Relaxed point defects in MgF2 (Pa-3)

Each is one defect in a periodic cell, named by the atoms that it adds and removes. Nearby atoms may have rearranged, and its site needn't be the most stable one. Unless it was free, the lattice is the bulk crystal's, which may come from another functional.

As in place of one F atom (AsF63Mg32, charge -2), loosely relaxed in r2SCAN:
96
Lattice="9.8715 0 0 0 9.8715 0 0 0 9.8715" pbc="T T T"
Mg 7.289 2.471 0.013
Mg 2.472 7.416 0.006
Mg 7.407 7.487 0.016
Mg 0.173 0.171 0.17
F 4.488 1.751 0.46
F 3.252 4.385 0.558
F 4.239 6.72 0.689
F 8.951 1.763 0.794
F 8.044 4.182 0.76
F 9.056 6.639 0.78
F 3.32 9.04 0.817
F 8.261 9.145 0.794
F 5.641 4.114 1.637
F 5.82 9.025 1.571
F 1.759 6.606 1.673
F 6.627 6.603 1.684
F 6.609 1.673 1.757
F 0.461 4.484 1.751
F 0.796 8.948 1.763
As 2.035 2.036 2.035
Mg 4.764 2.367 2.411
Mg 2.412 4.762 2.368
Mg 4.944 7.427 2.423
Mg 7.418 0.007 2.471
Mg 9.673 2.615 2.498
Mg 7.292 4.918 2.48
Mg 0.015 7.286 2.471
Mg 2.499 9.67 2.615
F 4.124 5.816 3.111
F 4.387 0.557 3.249
F 8.21 8.2 3.248
F 9.042 0.816 3.316
F 8.097 3.319 3.276
F 3.278 8.094 3.319
F 8.922 5.788 3.395
F 3.619 3.618 3.618
F 5.818 3.111 4.121
F 1.639 5.639 4.114
F 6.505 5.655 4.148
F 5.762 8.146 4.124
F 6.723 0.689 4.236
F 0.761 8.042 4.182
F 0.56 3.251 4.386
F 1.753 0.461 4.483
Mg 2.369 2.412 4.764
Mg 4.777 4.775 4.774
Mg 7.43 2.423 4.942
Mg 2.481 7.289 4.918
Mg 7.415 7.314 4.904
Mg 9.832 9.778 4.926
Mg 9.833 4.966 5.017
Mg 5.018 9.832 4.965
F 4.116 1.638 5.638
F 4.151 6.502 5.655
F 8.208 8.995 5.736
F 9.027 1.572 5.815
F 3.114 4.123 5.817
F 8.148 4.125 5.76
F 9.077 6.606 5.806
F 3.397 8.92 5.787
F 5.658 4.149 6.502
F 6.606 1.684 6.625
F 1.676 1.757 6.607
F 1.687 6.625 6.604
F 6.606 6.604 6.604
F 0.782 9.054 6.64
F 5.809 9.075 6.605
F 0.69 4.238 6.72
Mg 2.473 0.013 7.286
Mg 4.919 2.48 7.288
Mg 4.906 7.412 7.314
Mg 7.49 0.016 7.403
Mg 0.008 2.471 7.415
Mg 2.424 4.942 7.428
Mg 7.316 4.903 7.412
Mg 0.018 7.404 7.487
F 4.185 0.759 8.041
F 3.322 3.276 8.094
F 4.128 5.76 8.146
F 8.202 3.248 8.208
F 8.996 5.737 8.207
F 3.251 8.208 8.2
F 8.202 8.201 8.2
F 9.148 0.794 8.259
F 5.79 3.394 8.92
F 1.766 0.793 8.95
F 0.819 3.317 9.038
F 1.574 5.817 9.026
F 5.739 8.205 8.995
F 6.641 0.78 9.053
F 6.607 5.807 9.075
F 0.796 8.26 9.145
Mg 2.617 2.498 9.67
Mg 9.779 4.926 9.829
Mg 4.967 5.015 9.831
Mg 4.929 9.829 9.776

As in place of one F atom (AsF63Mg32), loosely relaxed in r2SCAN:
96
Lattice="9.8715 0 0 0 9.8715 0 0 0 9.8715" pbc="T T T"
Mg 4.927 9.823 0.008
F 4.471 1.743 0.651
F 9.073 1.652 0.731
F 3.29 4.238 0.673
F 8.211 4.076 0.849
F 4.201 6.618 0.791
F 9.068 6.603 0.767
F 3.306 9 0.849
F 8.169 9.072 0.786
F 6.732 1.675 1.736
F 5.736 4.114 1.655
F 0.65 4.471 1.742
F 6.639 6.621 1.683
F 1.738 6.732 1.674
F 0.731 9.073 1.652
F 5.758 9.054 1.69
As 1.85 1.852 1.845
Mg 4.993 2.361 2.439
Mg 2.439 4.992 2.361
Mg 9.859 7.373 2.436
Mg 9.565 2.67 2.479
Mg 7.359 4.973 2.458
Mg 4.984 7.357 2.482
Mg 7.41 9.85 2.5
Mg 2.478 9.564 2.67
F 3.089 3.088 3.088
F 4.14 5.595 3.203
F 4.237 0.673 3.289
F 9.002 0.85 3.304
F 8.017 3.355 3.348
F 8.995 5.775 3.316
F 8.22 8.203 3.27
F 3.349 8.016 3.354
F 5.595 3.203 4.14
F 1.656 5.735 4.113
F 6.56 5.72 4.143
F 0.849 8.212 4.076
F 6.617 0.791 4.201
F 0.674 3.29 4.236
F 5.765 8.178 4.172
F 1.743 0.651 4.471
Mg 9.823 0.009 4.927
Mg 4.908 4.908 4.908
Mg 7.425 7.377 4.932
Mg 2.36 2.44 4.993
Mg 7.357 2.483 4.984
Mg 9.855 4.973 4.959
Mg 2.457 7.359 4.973
Mg 4.959 9.855 4.973
F 3.204 4.14 5.595
F 4.113 1.656 5.736
F 4.143 6.56 5.718
F 9.109 6.653 5.729
F 8.172 9.074 5.725
F 9.055 1.691 5.756
F 8.177 4.174 5.764
F 3.317 8.994 5.775
F 6.62 1.684 6.64
F 5.719 4.144 6.56
F 0.791 4.202 6.618
F 1.684 6.64 6.621
F 6.623 6.624 6.623
F 0.766 9.068 6.602
F 1.675 1.738 6.733
F 5.731 9.109 6.653
Mg 4.973 2.458 7.359
Mg 9.849 2.5 7.409
Mg 7.378 4.933 7.424
Mg 2.482 4.983 7.356
Mg 4.933 7.425 7.376
Mg 9.867 7.404 7.418
Mg 2.435 9.858 7.372
Mg 7.42 9.868 7.403
F 3.354 3.349 8.018
F 4.076 0.85 8.212
F 9.072 0.786 8.17
F 8.202 3.271 8.22
F 9.073 5.727 8.173
F 4.173 5.765 8.177
F 3.272 8.22 8.203
F 8.197 8.197 8.196
F 0.849 3.305 9
F 5.775 3.316 8.995
F 1.653 0.73 9.072
F 6.602 0.767 9.067
F 6.652 5.73 9.109
F 1.691 5.757 9.055
F 0.786 8.17 9.072
F 5.726 8.173 9.073
Mg 2.668 2.478 9.567
Mg 0.007 4.927 9.821
Mg 2.5 7.41 9.849
Mg 9.834 9.834 9.833
Mg 7.374 2.435 9.857
Mg 4.973 4.959 9.854
Mg 7.405 7.418 9.866

As in place of one F atom (AsF63Mg32, charge +2), loosely relaxed in r2SCAN:
96
Lattice="9.8715 0 0 0 9.8715 0 0 0 9.8715" pbc="T T T"
Mg 7.422 2.439 0.001
Mg 4.999 4.98 0.049
Mg 7.409 7.378 0.017
Mg 4.876 9.777 0.034
F 9.263 1.64 0.816
F 3.33 4.46 0.765
F 9.074 6.573 0.763
F 4.201 6.744 0.834
F 8.13 9.057 0.807
F 8.343 4.051 0.895
F 3.177 9.114 0.864
F 4.274 1.571 1.08
As 2.381 2.075 1.304
F 1.617 6.567 1.615
F 6.8 1.633 1.685
F 0.968 3.829 1.673
F 5.802 4.073 1.745
F 6.642 6.62 1.719
F 0.721 9.074 1.681
F 5.69 9.1 1.745
Mg 2.568 5.064 2.429
Mg 9.849 7.37 2.441
Mg 7.417 4.962 2.464
Mg 4.99 7.4 2.513
Mg 7.392 9.791 2.505
Mg 5.224 2.318 2.641
Mg 9.584 2.51 2.553
Mg 2.359 9.641 2.706
F 3.206 3.112 2.82
F 9.15 5.644 3.192
F 9.025 0.768 3.271
F 4.234 5.681 3.275
F 3.288 8.052 3.286
F 8.212 8.148 3.294
F 4.064 0.735 3.408
F 8.047 3.293 3.374
F 6.517 0.86 4.102
F 0.766 3.231 4.117
F 1.695 5.744 4.094
F 0.85 8.238 4.078
F 6.687 5.698 4.199
F 5.727 8.189 4.225
F 1.615 0.79 4.3
F 5.638 3.241 4.268
Mg 0.035 4.953 4.908
Mg 2.475 7.37 4.924
Mg 9.773 9.822 4.931
Mg 7.35 2.486 5.012
Mg 4.994 4.967 4.962
Mg 7.405 7.393 4.961
Mg 4.91 9.867 5.016
Mg 2.394 2.448 5.054
F 3.261 4.157 5.438
F 9.064 1.662 5.663
F 9.099 6.627 5.678
F 3.21 9.04 5.731
F 8.087 9.097 5.731
F 4.096 1.663 5.834
F 8.307 4.087 5.84
F 4.107 6.561 5.808
F 0.919 4.176 6.514
F 6.628 1.659 6.628
F 5.773 4.177 6.63
F 1.665 6.724 6.579
F 6.626 6.664 6.65
F 0.676 9.1 6.612
F 5.629 9.152 6.718
F 1.657 1.728 6.854
Mg 2.594 5.146 7.242
Mg 9.605 2.624 7.256
Mg 5.049 2.491 7.435
Mg 7.393 4.992 7.432
Mg 4.968 7.431 7.444
Mg 9.84 7.378 7.402
Mg 2.366 9.705 7.384
Mg 7.36 9.847 7.454
F 3.416 3.509 7.861
F 9.099 5.698 8.149
F 8.971 0.87 8.201
F 8.039 3.297 8.224
F 4.216 5.83 8.249
F 8.214 8.209 8.226
F 3.316 8.251 8.254
F 3.893 1.002 8.352
Mg 2.284 2.328 8.694
F 0.641 3.281 8.873
F 1.708 5.716 8.983
F 1.546 0.6 9.096
F 6.484 0.795 9.08
F 6.682 5.695 9.146
F 0.788 8.118 9.062
F 5.764 8.185 9.113
F 5.671 3.234 9.168
Mg 0.062 4.934 9.82
Mg 9.759 9.763 9.829
Mg 2.49 7.373 9.87

As in place of one F atom (AsF63Mg32, charge +4), loosely relaxed in r2SCAN:
96
Lattice="9.8715 0 0 0 9.8715 0 0 0 9.8715" pbc="T T T"
Mg 4.925 4.883 0.025
Mg 4.902 9.756 0.007
F 9.013 6.499 0.516
F 8.982 1.532 0.708
F 3.207 8.87 0.711
F 3.155 4.14 0.835
F 8.127 8.902 0.847
F 8.601 3.982 1.035
F 4.037 6.467 1.031
F 3.879 1.678 1.106
F 0.55 9.115 1.526
F 6.615 1.61 1.592
F 1.42 2.355 1.581
F 1.559 6.761 1.597
F 5.821 4.125 1.687
F 6.709 6.622 1.656
F 5.65 9.066 1.735
Mg 9.454 7.452 2.139
Mg 2.132 8.496 2.246
Mg 9.44 2.559 2.359
Mg 2.718 5.32 2.372
As 2.628 1.234 2.548
Mg 7.423 4.989 2.48
Mg 7.36 9.853 2.473
Mg 5.173 7.33 2.627
Mg 5.39 2.512 2.715
F 9.134 5.747 3.067
F 9.057 0.837 3.211
F 3.185 2.842 3.216
F 7.911 3.272 3.304
F 4.338 5.549 3.325
F 8.187 8.261 3.327
F 4.289 0.823 3.361
F 3.473 7.929 3.367
F 0.67 3.485 3.806
F 1.019 8.429 3.899
F 6.568 0.978 4.111
F 1.771 5.856 4.056
F 6.675 5.856 4.143
F 1.682 1.187 4.253
F 5.798 8.33 4.257
F 5.668 3.362 4.381
Mg 0.015 5.076 4.808
Mg 9.8 0.046 4.871
Mg 7.428 7.501 4.992
Mg 4.968 0.085 5.102
Mg 7.402 2.556 5.057
Mg 5.037 5.07 5.08
Mg 2.488 7.483 5.056
Mg 2.262 2.771 5.305
F 9.178 6.784 5.533
F 9.128 1.783 5.643
F 8.223 4.243 5.738
F 3.299 4.328 5.659
F 3.223 9.214 5.669
F 8.145 9.199 5.73
F 4.057 1.774 5.823
F 4.171 6.704 5.796
F 0.909 4.079 6.381
F 0.782 9.133 6.487
F 1.665 6.659 6.626
F 6.64 6.694 6.638
F 6.62 1.757 6.678
F 1.627 1.722 6.808
F 5.685 4.251 6.771
F 5.671 9.19 6.751
Mg 2.485 5.038 7.342
Mg 9.839 7.504 7.291
Mg 7.378 0.039 7.404
Mg 2.418 0.052 7.424
Mg 4.932 2.512 7.44
Mg 9.78 2.522 7.353
Mg 7.374 4.999 7.363
Mg 4.964 7.467 7.407
F 9.071 5.793 7.904
F 9.012 0.873 8.113
F 3.285 3.428 8.111
F 3.306 8.316 8.071
F 8.205 8.273 8.201
F 8.201 3.417 8.307
F 4.015 0.975 8.419
F 4.028 5.919 8.372
F 0.745 3.273 8.995
F 1.589 5.63 9.04
F 0.844 8.164 8.956
F 6.558 0.68 9.087
F 6.637 5.615 9.114
F 5.641 8.076 9.15
F 1.617 0.78 9.205
F 5.649 3.151 9.191
Mg 9.675 4.902 9.494
Mg 2.578 7.24 9.523
Mg 2.445 2.525 9.596
Mg 9.75 9.797 9.699
Mg 7.376 2.353 9.784
Mg 7.339 7.364 9.762

As in place of one F atom (AsF63Mg32, charge -1, atomic moments summing to 0.5 μB), loosely relaxed in r2SCAN:
96
Lattice="9.8715 0 0 0 9.8715 0 0 0 9.8715" pbc="T T T"
Mg 7.316 2.46 0.003
Mg 7.416 7.442 0
Mg 0.06 0.058 0.057
F 4.472 1.75 0.582
F 8.956 1.693 0.748
F 3.288 4.267 0.66
F 4.222 6.653 0.742
F 8.142 4.127 0.813
F 9.068 6.608 0.778
F 3.316 8.999 0.831
F 8.202 9.099 0.784
F 5.703 4.122 1.65
F 0.584 4.47 1.749
F 6.639 6.62 1.684
F 1.766 6.653 1.679
F 0.749 8.953 1.693
F 5.77 9.049 1.653
F 6.655 1.679 1.763
As 1.842 1.826 1.83
Mg 4.888 2.384 2.433
Mg 2.435 4.885 2.384
Mg 9.588 2.648 2.484
Mg 7.332 4.957 2.47
Mg 0.006 7.313 2.461
Mg 4.966 7.379 2.455
Mg 7.41 9.859 2.484
Mg 2.484 9.588 2.646
F 4.144 5.703 3.172
F 4.269 0.658 3.284
F 9.002 0.831 3.312
F 8.048 3.346 3.325
F 3.327 8.047 3.345
F 8.217 8.196 3.263
F 3.375 3.372 3.372
F 8.969 5.772 3.352
F 5.706 3.172 4.142
F 1.652 5.701 4.121
F 0.815 8.14 4.127
F 6.655 0.743 4.22
F 6.54 5.692 4.15
F 5.761 8.166 4.151
F 0.66 3.287 4.265
F 1.752 0.582 4.469
Mg 4.842 4.839 4.839
Mg 2.384 2.434 4.885
Mg 7.417 7.356 4.923
Mg 9.829 9.842 4.922
Mg 7.382 2.455 4.964
Mg 9.847 4.964 4.981
Mg 2.471 7.329 4.957
Mg 4.983 9.846 4.963
F 4.123 1.651 5.7
F 3.174 4.143 5.702
F 4.153 6.538 5.691
F 8.192 9.045 5.734
F 9.051 1.653 5.767
F 8.167 4.151 5.759
F 9.096 6.632 5.76
F 3.354 8.967 5.771
F 5.694 4.15 6.538
F 6.622 1.684 6.638
F 1.686 6.637 6.62
F 6.621 6.619 6.619
F 0.779 9.066 6.609
F 5.762 9.095 6.631
F 1.68 1.764 6.652
F 0.743 4.221 6.653
Mg 2.462 0.004 7.313
Mg 4.959 2.469 7.329
Mg 7.445 0.001 7.413
Mg 9.86 2.484 7.406
Mg 7.357 4.923 7.415
Mg 2.456 4.964 7.378
Mg 0.002 7.413 7.442
Mg 4.925 7.416 7.355
F 3.348 3.325 8.046
F 4.129 0.813 8.141
F 9.101 0.784 8.201
F 8.197 3.263 8.215
F 9.046 5.734 8.191
F 4.153 5.759 8.165
F 3.265 8.214 8.196
F 8.194 8.192 8.192
F 1.696 0.747 8.954
F 0.833 3.313 8.998
F 5.773 3.351 8.968
F 1.655 5.767 9.049
F 5.736 8.189 9.045
F 6.61 0.777 9.066
F 6.634 5.759 9.095
F 0.786 8.2 9.099
Mg 2.649 2.483 9.586
Mg 9.843 4.921 9.826
Mg 4.965 4.98 9.845
Mg 4.924 9.827 9.841
Mg 2.485 7.406 9.859

As in place of one F atom (AsF63Mg32, charge +1, atomic moments summing to 0.6 μB), loosely relaxed in r2SCAN:
96
Lattice="9.8715 0 0 0 9.8715 0 0 0 9.8715" pbc="T T T"
Mg 4.925 9.803 0.026
F 4.441 1.697 0.729
F 3.312 4.204 0.656
F 9.168 1.66 0.761
F 4.167 6.617 0.817
F 9.082 6.573 0.764
F 8.179 9.056 0.807
F 8.265 4.045 0.892
F 3.248 9.054 0.888
F 6.786 1.662 1.715
F 5.758 4.104 1.657
F 0.776 4.306 1.71
F 6.642 6.626 1.676
F 1.692 6.736 1.659
F 0.74 9.135 1.666
F 5.732 9.065 1.711
As 1.841 1.953 1.783
Mg 2.494 5.067 2.337
Mg 9.838 7.385 2.43
Mg 5.071 2.352 2.46
Mg 9.473 2.612 2.549
Mg 7.368 4.983 2.456
Mg 5 7.353 2.493
Mg 7.389 9.818 2.516
Mg 2.396 9.502 2.739
F 3.019 3.062 3
F 4.175 5.591 3.209
F 4.102 0.698 3.258
F 8.982 0.829 3.317
F 9.05 5.725 3.259
F 8.223 8.181 3.285
F 7.961 3.353 3.384
F 3.357 7.99 3.351
F 0.886 8.25 4.046
F 1.67 5.738 4.097
F 6.588 5.737 4.148
F 6.543 0.833 4.161
F 5.553 3.217 4.157
F 0.655 3.269 4.199
F 5.764 8.2 4.174
F 1.694 0.72 4.36
Mg 4.931 4.934 4.925
Mg 9.865 4.972 4.946
Mg 9.806 0.015 4.953
Mg 2.35 2.468 5.026
Mg 7.323 2.502 5.023
Mg 2.464 7.344 4.975
Mg 7.413 7.392 4.954
Mg 4.913 9.858 4.954
F 3.213 4.163 5.556
F 4.099 1.656 5.737
F 4.153 6.582 5.732
F 9.12 6.667 5.697
F 3.256 9.026 5.741
F 8.14 9.096 5.724
F 9.046 1.703 5.751
F 8.2 4.179 5.776
F 5.749 4.15 6.565
F 0.822 4.181 6.594
F 1.686 6.649 6.622
F 6.636 6.637 6.64
F 0.746 9.074 6.599
F 1.663 1.704 6.721
F 6.618 1.675 6.652
F 5.681 9.127 6.663
Mg 4.989 2.474 7.339
Mg 9.849 2.503 7.407
Mg 7.403 4.945 7.424
Mg 2.491 5.005 7.352
Mg 4.947 7.424 7.395
Mg 9.865 7.399 7.41
Mg 2.422 9.843 7.377
Mg 7.395 9.86 7.416
F 3.374 3.377 7.955
F 9.048 0.803 8.186
F 8.219 3.286 8.24
F 9.101 5.721 8.165
F 4.182 5.779 8.191
F 8.205 8.202 8.203
F 3.292 8.251 8.218
F 4.03 0.92 8.266
F 0.898 3.27 9.002
F 5.757 3.279 9.017
F 1.648 0.715 9.087
F 6.589 0.755 9.084
F 6.673 5.704 9.118
F 1.705 5.753 9.062
F 0.789 8.167 9.071
F 5.733 8.161 9.095
Mg 2.777 2.407 9.456
Mg 7.402 2.428 9.846
Mg 0.036 4.9 9.816
Mg 2.496 7.423 9.847
Mg 9.82 9.817 9.815
Mg 4.985 4.957 9.856
Mg 7.422 7.398 9.861

As in place of one F atom (AsF63Mg32, charge +3, atomic moments summing to 0.6 μB), loosely relaxed in r2SCAN:
96
Lattice="9.8715 0 0 0 9.8715 0 0 0 9.8715" pbc="T T T"
Mg 5.055 4.928 0.04
Mg 7.412 7.391 0.013
Mg 4.879 9.792 0.02
F 9.071 6.561 0.746
F 9.315 1.641 0.803
F 8.151 9.053 0.812
F 3.325 4.091 0.912
F 4.086 6.507 0.925
F 3.211 9.091 0.877
F 4.257 1.735 1.039
F 8.396 4.008 0.951
As 2.485 2.43 1.184
F 1.059 3.855 1.61
F 6.796 1.631 1.659
F 1.614 6.592 1.656
F 6.627 6.618 1.701
F 0.765 9.136 1.652
F 5.679 9.099 1.731
F 5.795 4.08 1.752
Mg 9.832 7.398 2.417
Mg 9.508 2.566 2.518
Mg 7.413 4.982 2.484
Mg 2.615 5.184 2.55
Mg 5.011 7.385 2.52
Mg 7.376 9.79 2.496
Mg 5.269 2.309 2.71
Mg 2.395 9.54 2.705
F 3.236 3.197 3.093
F 8.98 0.804 3.24
F 9.17 5.651 3.174
F 4.036 0.71 3.327
F 4.29 5.682 3.341
F 3.308 7.978 3.299
F 8.217 8.16 3.283
F 8 3.319 3.39
F 0.883 8.271 4.04
F 1.598 0.866 4.091
F 6.464 0.906 4.069
F 0.723 3.274 4.064
F 6.71 5.722 4.216
F 1.705 5.753 4.168
F 5.74 8.217 4.211
F 5.651 3.278 4.318
Mg 2.431 2.499 4.938
Mg 0.017 4.96 4.91
Mg 9.778 9.858 4.871
Mg 4.896 0.003 4.999
Mg 7.344 2.493 5.018
Mg 5.014 4.99 5.025
Mg 2.465 7.373 4.97
Mg 7.406 7.418 4.959
F 9.053 1.668 5.634
F 3.279 4.183 5.57
F 9.102 6.643 5.657
F 3.18 9.073 5.675
F 8.08 9.125 5.702
F 4.104 1.679 5.799
F 4.112 6.596 5.844
F 8.311 4.079 5.866
F 0.909 4.172 6.523
F 6.634 1.68 6.637
F 1.67 6.73 6.644
F 0.654 9.09 6.558
F 1.646 1.684 6.716
F 5.778 4.198 6.68
F 6.637 6.675 6.656
F 5.611 9.153 6.722
Mg 9.57 2.652 7.208
Mg 2.591 5.127 7.28
Mg 2.346 9.617 7.341
Mg 5.04 2.503 7.42
Mg 7.406 5.009 7.431
Mg 9.809 7.404 7.37
Mg 7.361 9.861 7.421
Mg 4.981 7.421 7.464
F 3.416 3.503 7.99
F 9.125 5.717 8.12
F 8.96 0.901 8.188
F 8.194 8.231 8.22
F 3.887 0.982 8.321
F 8.081 3.347 8.265
F 4.231 5.81 8.299
F 3.311 8.218 8.253
Mg 2.233 2.194 8.475
F 0.683 3.229 8.858
F 1.553 0.535 9.019
F 0.777 8.081 9.047
F 6.486 0.761 9.072
F 1.756 5.632 9.083
F 5.702 3.209 9.168
F 6.717 5.682 9.159
F 5.715 8.137 9.165
Mg 7.451 2.397 9.848
Mg 0.014 4.923 9.764
Mg 9.763 9.765 9.803
Mg 2.472 7.358 9.869
